Relaxed point defects in Zr3MnV2Ge3 (Pmmn)

Each is one defect in a periodic cell, named by the atoms that it adds and removes. Nearby atoms may have rearranged, and its site needn't be the most stable one. Unless it was free, the lattice is the bulk crystal's, which may come from another functional.

One Zr vacancy (Ge36Mn12V24Zr35, net moment 0.4 μB), relaxed in r2SCAN:
107
Lattice="-11.1693 0 0 -11.1693 -11.4458 0 -22.3386 0 14.5127" pbc="T T T"
V -21.408 -10.493 0.005
V -17.711 -10.51 0.003
V -13.935 -10.51 0.003
Mn -19.535 -8.584 0.03
Mn -15.823 -8.584 0.018
Mn -12.112 -8.584 0.03
V -13.935 -6.659 0.003
V -10.239 -6.675 0.005
V -6.542 -6.659 0.003
V -15.823 -4.791 0.004
V -12.097 -4.803 0.021
V -8.38 -4.803 0.021
V -12.097 -0.92 0.021
V -8.38 -0.92 0.021
V -4.654 -0.932 0.004
Ge -15.823 -10.499 1.822
Ge -15.823 -6.669 1.822
Ge -15.823 -2.861 1.805
Ge -12.102 -2.861 1.811
Ge -8.375 -2.861 1.811
Ge -23.229 -10.449 1.859
Ge -19.587 -10.449 1.859
Ge -19.587 -6.72 1.859
Ge -12.06 -6.72 1.859
Zr -17.681 -8.584 2.586
Zr -13.966 -8.584 2.586
Zr -17.692 -4.773 2.587
Zr -13.954 -4.773 2.587
Zr -10.239 -4.759 2.59
Zr -10.239 -0.964 2.59
Zr -13.954 -0.95 2.587
Zr -6.523 -0.95 2.587
Zr -15.823 -2.861 4.65
Zr -26.993 -10.484 4.654
Zr -23.27 -10.492 4.667
Zr -19.546 -10.492 4.667
Zr -23.27 -6.677 4.667
Zr -19.546 -6.677 4.667
Zr -15.823 -6.684 4.654
Zr -19.545 -2.861 4.663
Zr -12.102 -2.861 4.663
Ge -25.116 -8.584 5.426
Ge -21.408 -8.584 5.434
Ge -17.699 -8.584 5.426
Ge -21.408 -4.777 5.409
Ge -17.68 -4.775 5.42
Ge -13.966 -4.775 5.42
Ge -17.68 -0.948 5.42
Ge -13.966 -0.948 5.42
Ge -10.239 -0.946 5.409
V -28.858 -10.505 7.241
V -25.127 -10.505 7.241
V -25.127 -6.664 7.241
V -17.689 -6.664 7.241
Mn -21.408 -2.861 7.238
Mn -17.683 -2.861 7.238
Mn -13.964 -2.861 7.238
V -32.577 -10.513 7.254
Mn -30.726 -8.584 7.28
Mn -26.993 -8.584 7.262
Mn -23.259 -8.584 7.28
V -21.408 -6.655 7.254
V -26.993 -4.789 7.261
V -23.272 -4.786 7.255
V -19.543 -4.786 7.255
V -19.543 -0.937 7.255
V -15.823 -0.934 7.261
V -12.103 -0.937 7.255
Ge -34.439 -10.501 9.086
Ge -30.716 -10.501 9.086
Ge -26.993 -10.497 9.081
Ge -30.716 -6.668 9.086
Ge -26.993 -6.672 9.081
Ge -23.269 -6.668 9.086
Ge -26.993 -2.861 9.07
Ge -23.269 -2.861 9.066
Ge -19.547 -2.861 9.066
Zr -28.858 -8.584 9.846
Zr -25.127 -8.584 9.846
Zr -32.577 -8.584 9.854
Zr -28.854 -4.765 9.858
Zr -25.131 -4.765 9.858
Zr -21.408 -4.764 9.86
Zr -25.131 -0.958 9.858
Zr -21.408 -0.959 9.86
Zr -17.685 -0.958 9.858
Zr -38.162 -10.493 11.914
Zr -34.438 -10.483 11.916
Zr -30.716 -10.483 11.916
Zr -34.438 -6.686 11.916
Zr -30.716 -6.686 11.916
Zr -26.993 -6.676 11.914
Zr -30.717 -2.861 11.923
Zr -26.993 -2.861 11.929
Zr -23.268 -2.861 11.923
Ge -36.308 -8.584 12.698
Ge -32.577 -8.584 12.711
Ge -28.846 -8.584 12.698
Ge -32.577 -4.777 12.689
Ge -28.858 -4.777 12.688
Ge -25.127 -4.777 12.688
Ge -28.858 -0.946 12.688
Ge -25.127 -0.946 12.688
Ge -21.408 -0.946 12.689
Mn -32.577 -2.861 14.499
Mn -28.863 -2.861 14.495
Mn -25.122 -2.861 14.495

One V vacancy (Ge36Mn12V23Zr36, net moment 3 μB), relaxed in r2SCAN:
107
Lattice="-11.1693 0 0 -11.1693 -11.4458 0 -22.3386 0 14.5127" pbc="T T T"
Mn -19.564 -8.624 0.009
Mn -15.823 -8.558 0.011
Mn -12.083 -8.624 0.009
V -15.823 -4.792 0.005
V -12.097 -4.78 0.014
V -8.38 -4.78 0.014
V -8.341 -0.935 0
V -4.654 -0.948 0.012
V -0.967 -0.935 0
Ge -23.268 -10.499 1.795
Ge -19.548 -10.499 1.795
Ge -15.823 -10.496 1.845
Ge -19.552 -6.671 1.831
Ge -15.823 -6.673 1.822
Ge -12.095 -6.671 1.831
Ge -15.823 -2.863 1.812
Ge -12.095 -2.857 1.817
Ge -8.382 -2.857 1.817
Zr -21.408 -8.594 2.586
Zr -17.691 -8.591 2.595
Zr -13.955 -8.591 2.595
Zr -17.689 -4.763 2.595
Zr -13.958 -4.763 2.595
Zr -10.239 -4.764 2.599
Zr -13.961 -0.949 2.604
Zr -10.239 -0.943 2.594
Zr -6.516 -0.949 2.604
Zr -23.268 -10.485 4.647
Zr -19.547 -10.485 4.647
Zr -26.993 -10.486 4.663
Zr -23.267 -6.684 4.652
Zr -19.549 -6.684 4.652
Zr -15.823 -6.681 4.653
Zr -19.549 -2.856 4.662
Zr -15.823 -2.859 4.662
Zr -12.098 -2.856 4.662
Ge -25.13 -8.582 5.443
Ge -21.408 -8.587 5.437
Ge -17.686 -8.582 5.443
Ge -21.408 -4.774 5.426
Ge -17.687 -4.774 5.422
Ge -13.96 -4.774 5.422
Ge -17.687 -0.945 5.429
Ge -13.959 -0.945 5.429
Ge -10.239 -0.944 5.422
V -25.135 -6.656 7.248
V -21.408 -6.661 7.249
V -17.681 -6.656 7.248
Mn -21.408 -2.864 7.241
Mn -17.686 -2.862 7.241
Mn -13.96 -2.862 7.241
V -32.577 -10.506 7.251
V -28.858 -10.506 7.251
V -25.127 -10.506 7.251
Mn -30.716 -8.584 7.273
Mn -26.993 -8.582 7.272
Mn -23.269 -8.584 7.273
V -26.993 -4.785 7.263
V -23.271 -4.785 7.263
V -19.544 -4.785 7.263
V -19.554 -0.934 7.265
V -15.823 -0.937 7.265
V -12.093 -0.934 7.265
Ge -34.437 -10.498 9.098
Ge -30.717 -10.498 9.098
Ge -26.993 -10.497 9.083
Ge -30.714 -6.669 9.087
Ge -26.993 -6.669 9.088
Ge -23.271 -6.669 9.087
Ge -26.993 -2.861 9.072
Ge -23.269 -2.859 9.071
Ge -19.547 -2.859 9.071
Zr -32.577 -8.582 9.846
Zr -28.856 -8.585 9.849
Zr -25.13 -8.585 9.849
Zr -28.855 -4.763 9.861
Zr -25.13 -4.763 9.861
Zr -21.408 -4.765 9.858
Zr -25.131 -0.957 9.859
Zr -21.408 -0.96 9.865
Zr -17.685 -0.957 9.859
Zr -38.162 -10.479 11.903
Zr -34.438 -10.489 11.934
Zr -30.716 -10.489 11.934
Zr -34.427 -6.683 11.914
Zr -30.728 -6.683 11.914
Zr -26.993 -6.674 11.912
Zr -30.722 -2.853 11.92
Zr -26.993 -2.865 11.925
Zr -23.263 -2.853 11.92
Ge -36.304 -8.578 12.689
Ge -32.577 -8.593 12.701
Ge -28.85 -8.578 12.689
Ge -32.577 -4.764 12.692
Ge -28.861 -4.773 12.692
Ge -25.124 -4.773 12.692
Ge -28.839 -0.943 12.677
Ge -25.146 -0.943 12.677
Ge -21.408 -0.937 12.714
V -39.974 -10.49 14.506
V -36.349 -10.49 14.506
V -36.274 -6.676 14.505
V -32.577 -6.673 14.501
V -28.881 -6.676 14.505
Mn -32.577 -2.835 14.495
Mn -28.873 -2.844 14.5
Mn -25.112 -2.844 14.5

One Mn vacancy (Ge36Mn11V24Zr36, net moment 4.3 μB), relaxed in r2SCAN:
107
Lattice="-11.1693 0 0 -11.1693 -11.4458 0 -22.3386 0 14.5127" pbc="T T T"
Mn -19.546 -8.584 0.017
Mn -15.823 -8.584 0.016
Mn -12.1 -8.584 0.017
V -4.654 -4.763 0.003
V -12.04 -4.73 0.008
V -8.437 -4.73 0.008
Mn -13.942 -2.861 0.005
Mn -6.536 -2.861 0.005
V -12.04 -0.993 0.008
V -8.437 -0.993 0.008
V -4.654 -0.96 0.003
Ge -23.267 -10.504 1.82
Ge -19.549 -10.504 1.82
Ge -15.823 -10.504 1.812
Ge -19.549 -6.665 1.82
Ge -15.823 -6.664 1.812
Ge -12.097 -6.665 1.82
Ge -15.823 -2.861 1.816
Ge -12.079 -2.861 1.832
Ge -8.398 -2.861 1.832
Zr -21.408 -8.584 2.585
Zr -17.69 -8.584 2.577
Zr -13.956 -8.584 2.577
Zr -17.687 -4.756 2.604
Zr -13.959 -4.756 2.604
Zr -10.239 -4.769 2.613
Zr -13.959 -0.967 2.604
Zr -10.239 -0.953 2.613
Zr -6.518 -0.967 2.604
Zr -26.993 -10.486 4.646
Zr -15.823 -6.682 4.646
Zr -23.269 -10.489 4.652
Zr -19.547 -10.489 4.652
Zr -23.269 -6.68 4.652
Zr -19.547 -6.68 4.652
Zr -19.54 -2.861 4.675
Zr -15.823 -2.861 4.667
Zr -12.107 -2.861 4.675
Ge -25.131 -8.584 5.435
Ge -21.408 -8.584 5.438
Ge -17.685 -8.584 5.435
Ge -21.408 -4.774 5.431
Ge -17.681 -4.778 5.428
Ge -13.965 -4.778 5.428
Ge -17.681 -0.945 5.428
Ge -13.965 -0.945 5.428
Ge -10.239 -0.949 5.431
V -28.85 -10.505 7.25
V -25.135 -10.505 7.25
V -21.408 -10.505 7.248
V -25.135 -6.664 7.25
V -21.408 -6.664 7.248
V -17.68 -6.664 7.25
Mn -21.408 -2.861 7.241
Mn -17.681 -2.861 7.242
Mn -13.966 -2.861 7.242
Mn -30.715 -8.584 7.267
Mn -26.993 -8.584 7.27
Mn -23.27 -8.584 7.267
V -26.993 -4.788 7.268
V -23.274 -4.79 7.264
V -19.542 -4.79 7.264
V -19.542 -0.933 7.264
V -15.823 -0.934 7.268
V -12.105 -0.933 7.264
Ge -34.441 -10.496 9.085
Ge -30.713 -10.496 9.085
Ge -26.993 -10.499 9.093
Ge -30.713 -6.672 9.085
Ge -26.993 -6.67 9.093
Ge -23.272 -6.672 9.085
Ge -26.993 -2.861 9.074
Ge -23.269 -2.861 9.065
Ge -19.547 -2.861 9.065
Zr -32.577 -8.584 9.847
Zr -21.408 -4.767 9.847
Zr -21.408 -0.956 9.847
Zr -28.852 -8.584 9.855
Zr -25.133 -8.584 9.855
Zr -28.855 -4.762 9.861
Zr -25.13 -4.762 9.861
Zr -25.13 -0.961 9.861
Zr -17.686 -0.961 9.861
Zr -38.162 -10.499 11.927
Zr -34.435 -10.483 11.907
Zr -30.72 -10.483 11.907
Zr -34.435 -6.686 11.907
Zr -30.72 -6.686 11.907
Zr -26.993 -6.67 11.927
Zr -30.728 -2.861 11.906
Zr -26.993 -2.861 11.924
Zr -23.257 -2.861 11.906
Ge -36.302 -8.584 12.714
Ge -32.577 -8.584 12.699
Ge -28.852 -8.584 12.714
Ge -32.577 -4.774 12.67
Ge -28.868 -4.766 12.691
Ge -25.117 -4.766 12.691
Ge -28.868 -0.957 12.691
Ge -25.117 -0.957 12.691
Ge -21.408 -0.949 12.67
V -43.747 -10.521 14.495
V -40.046 -10.537 14.504
V -36.278 -10.537 14.504
V -36.278 -6.632 14.504
V -32.577 -6.647 14.495
V -28.876 -6.632 14.504

One Ge vacancy (Ge35Mn12V24Zr36), relaxed in r2SCAN:
107
Lattice="-11.1693 0 0 -11.1693 -11.4458 0 -22.3386 0 14.5127" pbc="T T T"
V -21.408 -10.517 -0.001
V -17.687 -10.511 0.006
V -13.959 -10.511 0.006
Mn -19.552 -8.584 0.032
Mn -15.823 -8.584 0.03
Mn -12.095 -8.584 0.032
V -13.959 -6.658 0.006
V -10.239 -6.651 -0.001
V -6.518 -6.658 0.006
V -15.823 -4.788 0.017
V -12.098 -4.786 0.015
V -8.379 -4.786 0.015
V -12.098 -0.937 0.015
V -8.379 -0.937 0.015
V -4.654 -0.935 0.017
Ge -23.266 -10.497 1.838
Ge -19.55 -10.497 1.838
Ge -15.823 -10.496 1.842
Ge -19.55 -6.671 1.838
Ge -15.823 -6.673 1.842
Ge -12.097 -6.671 1.838
Ge -15.823 -2.861 1.822
Ge -12.098 -2.861 1.822
Ge -8.379 -2.861 1.822
Zr -21.408 -8.584 2.619
Zr -17.693 -8.584 2.614
Zr -13.953 -8.584 2.614
Zr -17.687 -4.766 2.613
Zr -13.96 -4.766 2.613
Zr -10.239 -4.772 2.618
Zr -13.96 -0.957 2.613
Zr -10.239 -0.951 2.618
Zr -6.517 -0.957 2.613
Zr -26.993 -10.488 4.67
Zr -23.261 -10.482 4.666
Zr -19.555 -10.482 4.666
Zr -23.261 -6.687 4.666
Zr -19.555 -6.687 4.666
Zr -15.823 -6.681 4.67
Zr -19.553 -2.861 4.674
Zr -15.823 -2.861 4.678
Zr -12.093 -2.861 4.674
Ge -25.107 -8.584 5.45
Ge -17.709 -8.584 5.45
Ge -21.408 -4.79 5.434
Ge -17.693 -4.782 5.436
Ge -13.953 -4.782 5.436
Ge -17.693 -0.94 5.436
Ge -13.953 -0.94 5.436
Ge -10.239 -0.933 5.434
V -21.408 -10.413 7.197
V -21.408 -6.755 7.197
Mn -21.408 -2.861 7.244
V -28.856 -10.501 7.262
V -25.129 -10.501 7.262
Mn -30.709 -8.584 7.285
Mn -26.993 -8.584 7.286
Mn -23.276 -8.584 7.285
V -25.129 -6.668 7.262
V -17.687 -6.668 7.262
V -26.993 -4.789 7.271
V -23.257 -4.802 7.273
V -19.559 -4.802 7.273
Mn -25.115 -2.861 7.25
Mn -17.7 -2.861 7.25
V -23.257 -0.921 7.273
V -19.559 -0.921 7.273
V -15.823 -0.934 7.271
Ge -34.44 -10.495 9.101
Ge -30.714 -10.495 9.101
Ge -26.993 -10.5 9.096
Ge -30.714 -6.674 9.101
Ge -26.993 -6.669 9.096
Ge -23.271 -6.674 9.101
Ge -26.993 -2.861 9.072
Ge -23.266 -2.861 9.073
Ge -19.55 -2.861 9.073
Zr -32.577 -8.584 9.853
Zr -28.849 -8.584 9.868
Zr -25.136 -8.584 9.868
Zr -28.859 -4.765 9.863
Zr -25.126 -4.765 9.863
Zr -21.408 -4.771 9.858
Zr -25.126 -0.958 9.863
Zr -21.408 -0.951 9.858
Zr -17.69 -0.958 9.863
Zr -38.162 -10.486 11.926
Zr -34.436 -10.487 11.925
Zr -30.718 -10.487 11.925
Zr -34.436 -6.682 11.925
Zr -30.718 -6.682 11.925
Zr -26.993 -6.683 11.926
Zr -30.716 -2.861 11.926
Zr -26.993 -2.861 11.928
Zr -23.269 -2.861 11.926
Ge -36.298 -8.584 12.717
Ge -32.577 -8.584 12.711
Ge -28.856 -8.584 12.717
Ge -32.577 -4.772 12.687
Ge -28.855 -4.776 12.692
Ge -25.13 -4.776 12.692
Ge -21.408 -0.951 12.687
Ge -28.855 -0.947 12.692
Ge -25.13 -0.947 12.692
Mn -32.577 -2.861 14.506
Mn -28.854 -2.861 14.507
Mn -25.131 -2.861 14.507
